Relaxed structures: C2/m SrBi2O4(100) on Pm-3m CsPbBr3(100)

4 cells of SrBi2O4(100) on 3 of CsPbBr3(100), with [001] along [010]; the film is strained by +1.7% and −2.6% in the plane and +0.5% along its normal. The learned potential PET-MAD placed the film on the substrate, for up to three pairs of terminations. DFT then relaxed up to 6 Å on each side of the interface, with the rest of the substrate held and the rest of the film rigid, and the same atoms of each slab alone.

The interface (32 Bi, 36 Br, 12 Cs, 64 O, 12 Pb and 16 Sr atoms), relaxed in r2SCAN+rVV10:
172
Lattice="5.8804 0 0 0 17.6413 0 0 0 53.76" pbc="T T F"
Br 2.912 2.928 6.93
Br 2.912 8.808 6.93
Br 2.912 14.689 6.93
Cs 5.874 5.877 7.581
Cs 5.874 11.757 7.581
Cs 5.874 17.638 7.581
Pb 2.93 2.939 9.826
Pb 2.93 8.819 9.826
Pb 2.93 14.7 9.826
Br 5.871 2.929 10.024
Br 2.921 5.877 10.02
Br 5.871 8.809 10.024
Br 2.921 11.758 10.02
Br 5.871 14.69 10.024
Br 2.921 17.638 10.02
Cs 0 0 12.899
Br 2.94 2.94 12.899
Cs 0 5.88 12.899
Br 2.94 8.821 12.899
Cs 0 11.761 12.899
Br 2.94 14.701 12.899
Br 2.94 0 15.839
Br 0 2.94 15.839
Pb 2.94 2.94 15.839
Br 2.94 5.88 15.839
Br 0 8.821 15.839
Pb 2.94 8.821 15.839
Br 2.94 11.761 15.839
Br 0 14.701 15.839
Pb 2.94 14.701 15.839
Cs 0 0 18.78
Br 2.94 2.94 18.78
Cs 0 5.88 18.78
Br 2.94 8.821 18.78
Cs 0 11.761 18.78
Br 2.94 14.701 18.78
Br 2.94 0 21.72
Br 0 2.94 21.72
Pb 2.94 2.94 21.72
Br 2.94 5.88 21.72
Br 0 8.821 21.72
Pb 2.94 8.821 21.72
Br 2.94 11.761 21.72
Br 0 14.701 21.72
Pb 2.94 14.701 21.72
Cs 0.028 11.907 24.557
Br 2.847 14.724 24.621
Cs 0.031 17.492 24.596
Br 3.048 3.137 24.719
Cs 0.06 5.875 24.678
Br 3.006 8.561 24.717
Br 5.788 14.686 26.988
Br 0.119 2.998 27.142
Br 0.076 8.751 27.09
Br 3.002 11.748 27.139
Br 3.029 17.625 27.245
Pb 3.054 2.891 27.521
Pb 3.024 8.861 27.529
Br 3.017 5.869 27.648
Pb 3.016 14.665 27.773
O 3.514 14.575 30.19
Bi 5.619 1.349 30.482
Bi 5.609 5.75 30.473
Bi 5.633 10.156 30.48
Bi 5.694 14.576 30.469
O 5.017 3.545 30.825
O 5.025 7.96 30.827
O 3.505 10.144 30.754
O 5.029 12.387 30.818
O 5.024 16.761 30.827
O 3.512 1.362 30.87
Bi 2.889 12.291 30.876
Bi 2.882 16.869 30.906
Bi 2.878 7.879 31.039
Bi 2.872 3.616 31.061
O 3.602 5.752 31.212
O 0.626 5.746 32.301
O 0.493 1.348 32.368
O 0.46 10.16 32.385
O 0.356 14.574 32.432
O 2.948 12.425 32.896
O 2.949 16.703 32.919
O 2.966 8.025 33.031
O 2.968 3.498 33.051
Sr 5.392 3.543 33.567
Sr 5.386 7.969 33.566
Sr 5.344 12.38 33.551
Sr 5.349 16.766 33.555
Sr 2.256 1.306 34.132
Sr 2.289 5.756 34.131
Sr 2.247 10.195 34.132
Sr 2.22 14.565 34.138
O 4.665 1.339 34.735
O 4.693 5.76 34.729
O 4.657 10.178 34.737
O 4.633 14.577 34.744
O 1.293 3.538 35.275
O 1.293 7.949 35.275
O 1.293 12.359 35.275
O 1.293 16.769 35.275
Bi 4.726 1.358 36.749
Bi 4.726 5.769 36.749
Bi 4.726 10.179 36.749
Bi 4.726 14.589 36.749
O 2.576 1.342 36.92
O 4.079 3.557 36.895
O 2.576 5.752 36.92
O 4.079 7.967 36.895
O 2.576 10.163 36.92
O 4.079 12.377 36.895
O 2.576 14.573 36.92
O 4.079 16.788 36.895
Bi 1.966 3.539 37.197
Bi 1.966 7.949 37.197
Bi 1.966 12.36 37.197
Bi 1.966 16.77 37.197
Bi 5.014 3.551 40.107
Bi 5.014 7.961 40.107
Bi 5.014 12.372 40.107
Bi 5.014 16.782 40.107
O 4.405 1.345 40.383
O 2.901 3.539 40.408
O 4.405 5.756 40.383
O 2.901 7.95 40.408
O 4.405 10.166 40.383
O 2.901 12.36 40.408
O 4.405 14.576 40.383
O 2.901 16.77 40.408
Bi 2.256 1.319 40.551
Bi 2.256 5.729 40.551
Bi 2.256 10.139 40.551
Bi 2.256 14.55 40.551
O 5.687 3.552 42.027
O 5.687 7.962 42.027
O 5.687 12.373 42.027
O 5.687 16.783 42.027
O 2.326 1.326 42.568
O 2.326 5.736 42.568
O 2.326 10.146 42.568
O 2.326 14.557 42.568
Sr 4.728 1.337 43.189
Sr 4.728 5.747 43.189
Sr 4.728 10.158 43.189
Sr 4.728 14.568 43.189
Sr 1.618 3.539 43.729
Sr 1.618 7.949 43.729
Sr 1.618 12.359 43.729
Sr 1.618 16.77 43.729
O 4.026 3.54 44.335
O 4.026 7.95 44.335
O 4.026 12.361 44.335
O 4.026 16.771 44.335
O 0.635 1.335 44.903
O 0.635 5.745 44.903
O 0.635 10.155 44.903
O 0.635 14.565 44.903
Bi 4.091 3.537 46.347
Bi 4.091 7.947 46.347
Bi 4.091 12.358 46.347
Bi 4.091 16.768 46.347
O 3.448 1.333 46.428
O 3.448 5.744 46.428
O 3.448 10.154 46.428
O 3.448 14.564 46.428
O 1.944 3.538 46.5
O 1.944 7.949 46.5
O 1.944 12.359 46.5
O 1.944 16.77 46.5
Bi 1.352 1.333 46.796
Bi 1.352 5.744 46.796
Bi 1.352 10.154 46.796
Bi 1.352 14.565 46.796

The strained slab of C2/m SrBi2O4(100) alone (32 Bi, 64 O and 16 Sr atoms), relaxed in r2SCAN+rVV10:
112
Lattice="5.8804 0 0 0 17.6413 0 0 0 30.24" pbc="T T F"
Bi 5.607 1.34 6.963
Bi 5.607 5.75 6.964
Bi 5.608 10.16 6.963
Bi 5.607 14.571 6.964
O 5.032 3.544 7.28
O 5.032 7.955 7.281
O 5.032 12.365 7.281
O 5.032 16.776 7.28
O 3.526 1.339 7.373
Bi 2.881 3.544 7.45
O 3.526 5.75 7.373
Bi 2.881 7.955 7.45
O 3.526 10.16 7.373
Bi 2.881 12.365 7.45
O 3.526 14.57 7.373
Bi 2.881 16.775 7.45
O 0.487 1.34 8.839
O 0.487 5.75 8.838
O 0.487 10.161 8.838
O 0.487 14.571 8.839
O 2.96 3.545 9.454
O 2.96 7.955 9.454
O 2.96 12.365 9.454
O 2.96 16.776 9.454
Sr 5.373 3.547 10.035
Sr 5.373 7.958 10.035
Sr 5.373 12.368 10.035
Sr 5.373 16.778 10.035
Sr 2.266 1.338 10.589
Sr 2.266 5.749 10.589
Sr 2.266 10.159 10.589
Sr 2.266 14.569 10.589
O 4.671 1.346 11.204
O 4.671 5.757 11.204
O 4.671 10.167 11.204
O 4.671 14.577 11.204
O 1.298 3.538 11.743
O 1.298 7.948 11.743
O 1.298 12.358 11.743
O 1.298 16.768 11.743
Bi 4.731 1.357 13.217
Bi 4.731 5.768 13.217
Bi 4.731 10.178 13.217
Bi 4.731 14.588 13.217
O 2.582 1.341 13.388
O 4.084 3.556 13.363
O 2.582 5.751 13.388
O 4.084 7.966 13.363
O 2.582 10.162 13.388
O 4.084 12.377 13.363
O 2.582 14.572 13.388
O 4.084 16.787 13.363
Bi 1.972 3.538 13.665
Bi 1.972 7.949 13.665
Bi 1.972 12.359 13.665
Bi 1.972 16.769 13.665
Bi 5.02 3.55 16.575
Bi 5.02 7.96 16.575
Bi 5.02 12.371 16.575
Bi 5.02 16.781 16.575
O 4.41 1.345 16.851
O 2.906 3.538 16.876
O 4.41 5.755 16.851
O 2.906 7.949 16.876
O 4.41 10.165 16.851
O 2.906 12.359 16.876
O 4.41 14.576 16.851
O 2.906 16.769 16.876
Bi 2.262 1.318 17.019
Bi 2.262 5.728 17.019
Bi 2.262 10.138 17.019
Bi 2.262 14.549 17.019
O 5.692 3.551 18.495
O 5.692 7.961 18.495
O 5.692 12.372 18.495
O 5.692 16.782 18.495
O 2.331 1.325 19.036
O 2.331 5.735 19.036
O 2.331 10.146 19.036
O 2.331 14.556 19.036
Sr 4.733 1.336 19.657
Sr 4.733 5.746 19.657
Sr 4.733 10.157 19.657
Sr 4.733 14.567 19.657
Sr 1.623 3.538 20.197
Sr 1.623 7.948 20.197
Sr 1.623 12.358 20.197
Sr 1.623 16.769 20.197
O 4.031 3.539 20.803
O 4.031 7.949 20.803
O 4.031 12.36 20.803
O 4.031 16.77 20.803
O 0.64 1.334 21.371
O 0.64 5.744 21.371
O 0.64 10.154 21.371
O 0.64 14.565 21.371
Bi 4.097 3.536 22.815
Bi 4.097 7.946 22.815
Bi 4.097 12.357 22.815
Bi 4.097 16.767 22.815
O 3.453 1.332 22.896
O 3.453 5.743 22.896
O 3.453 10.153 22.896
O 3.453 14.563 22.896
O 1.95 3.538 22.968
O 1.95 7.948 22.968
O 1.95 12.358 22.968
O 1.95 16.769 22.968
Bi 1.357 1.333 23.264
Bi 1.357 5.743 23.264
Bi 1.357 10.153 23.264
Bi 1.357 14.564 23.264

The interface (32 Bi, 36 Br, 12 Cs, 64 O, 12 Pb and 16 Sr atoms), relaxed in r2SCAN+rVV10:
172
Lattice="5.8804 0 0 0 17.6413 0 0 0 53.76" pbc="T T F"
Pb 2.93 2.936 6.954
Pb 2.93 8.816 6.954
Pb 2.93 14.697 6.954
Br 5.873 2.933 7.321
Br 2.932 5.874 7.321
Br 5.873 8.814 7.321
Br 2.932 11.754 7.321
Br 5.873 14.694 7.321
Br 2.932 17.635 7.321
Br 2.932 2.935 9.784
Cs 5.879 5.877 9.803
Br 2.932 8.816 9.784
Cs 5.879 11.757 9.803
Br 2.932 14.696 9.784
Cs 5.879 17.638 9.803
Br 2.94 0 12.78
Br 0 2.94 12.78
Pb 2.94 2.94 12.78
Br 2.94 5.88 12.78
Br 0 8.821 12.78
Pb 2.94 8.821 12.78
Br 2.94 11.761 12.78
Br 0 14.701 12.78
Pb 2.94 14.701 12.78
Cs 0 0 15.72
Br 2.94 2.94 15.72
Cs 0 5.88 15.72
Br 2.94 8.821 15.72
Cs 0 11.761 15.72
Br 2.94 14.701 15.72
Br 2.94 0 18.66
Br 0 2.94 18.66
Pb 2.94 2.94 18.66
Br 2.94 5.88 18.66
Br 0 8.821 18.66
Pb 2.94 8.821 18.66
Br 2.94 11.761 18.66
Br 0 14.701 18.66
Pb 2.94 14.701 18.66
Cs 0 0 21.601
Br 2.94 2.94 21.601
Cs 0 5.88 21.601
Br 2.94 8.821 21.601
Cs 0 11.761 21.601
Br 2.94 14.701 21.601
Br 2.772 11.77 24.334
Br 0.048 2.977 24.457
Br 2.886 5.895 24.534
Br 5.848 8.813 24.495
Br 5.736 14.797 24.545
Pb 3.004 2.966 24.622
Pb 2.911 8.84 24.607
Pb 2.79 14.692 24.631
Br 2.804 0.019 24.71
Cs 5.512 11.803 26.885
Cs 5.715 0.147 26.989
Cs 5.81 5.915 26.984
Br 3.373 3.05 27.549
Br 3.102 8.887 27.521
Br 2.717 14.357 27.522
Bi 0.945 3.227 30.475
Bi 0.966 7.672 30.491
Bi 1.021 12.06 30.498
Bi 0.996 16.425 30.49
O 0.377 1.014 30.708
O 0.358 5.441 30.686
O 4.787 12.055 30.744
O 0.403 9.856 30.809
O 0.416 14.251 30.833
O 4.773 16.454 30.807
O 4.767 7.646 30.938
Bi 4.114 1.038 30.968
O 4.774 3.228 31.043
Bi 4.103 5.43 30.982
Bi 4.122 9.844 30.972
Bi 4.129 14.254 30.961
O 1.752 3.237 32.339
O 1.735 7.622 32.364
O 1.719 12.051 32.393
O 1.718 16.479 32.378
O 4.226 0.983 32.973
O 4.226 5.454 32.984
O 4.222 9.881 32.985
O 4.221 14.245 32.978
Sr 0.749 1.026 33.557
Sr 0.751 5.439 33.56
Sr 0.741 9.851 33.565
Sr 0.738 14.257 33.568
Sr 3.538 3.225 34.084
Sr 3.528 7.652 34.103
Sr 3.514 12.055 34.132
Sr 3.518 16.449 34.118
O 0.05 3.235 34.729
O 0.048 7.647 34.731
O 0.044 12.058 34.734
O 0.044 16.469 34.733
O 2.554 1.017 35.27
O 2.554 5.428 35.27
O 2.554 9.838 35.27
O 2.554 14.248 35.27
Bi 0.106 3.247 36.744
Bi 0.106 7.658 36.744
Bi 0.106 12.068 36.744
Bi 0.106 16.478 36.744
O 5.34 1.036 36.889
O 3.837 3.231 36.914
O 5.34 5.446 36.889
O 3.837 7.641 36.914
O 5.34 9.856 36.889
O 3.837 12.052 36.914
O 5.34 14.267 36.889
O 3.837 16.462 36.914
Bi 3.227 1.018 37.191
Bi 3.227 5.428 37.191
Bi 3.227 9.839 37.191
Bi 3.227 14.249 37.191
Bi 0.395 1.03 40.102
Bi 0.395 5.44 40.102
Bi 0.395 9.851 40.102
Bi 0.395 14.261 40.102
O 4.161 1.018 40.402
O 5.665 3.235 40.377
O 4.161 5.428 40.402
O 5.665 7.645 40.377
O 4.161 9.839 40.402
O 5.665 12.055 40.377
O 4.161 14.249 40.402
O 5.665 16.466 40.377
Bi 3.517 3.208 40.545
Bi 3.517 7.618 40.545
Bi 3.517 12.028 40.545
Bi 3.517 16.439 40.545
O 1.067 1.031 42.022
O 1.067 5.441 42.022
O 1.067 9.851 42.022
O 1.067 14.262 42.022
O 3.587 3.215 42.562
O 3.587 7.625 42.562
O 3.587 12.036 42.562
O 3.587 16.446 42.562
Sr 0.108 3.226 43.184
Sr 0.108 7.636 43.184
Sr 0.108 12.047 43.184
Sr 0.108 16.457 43.184
Sr 2.878 1.018 43.723
Sr 2.878 5.428 43.723
Sr 2.878 9.838 43.723
Sr 2.878 14.248 43.723
O 5.287 1.019 44.33
O 5.287 5.429 44.33
O 5.287 9.839 44.33
O 5.287 14.25 44.33
O 1.896 3.224 44.898
O 1.896 7.634 44.898
O 1.896 12.044 44.898
O 1.896 16.455 44.898
Bi 5.352 1.016 46.341
Bi 5.352 5.426 46.341
Bi 5.352 9.836 46.341
Bi 5.352 14.247 46.341
O 4.709 3.222 46.422
O 4.709 7.633 46.422
O 4.709 12.043 46.422
O 4.709 16.453 46.422
O 3.205 1.017 46.495
O 3.205 5.428 46.495
O 3.205 9.838 46.495
O 3.205 14.248 46.495
Bi 2.613 3.223 46.79
Bi 2.613 7.633 46.79
Bi 2.613 12.043 46.79
Bi 2.613 16.454 46.79
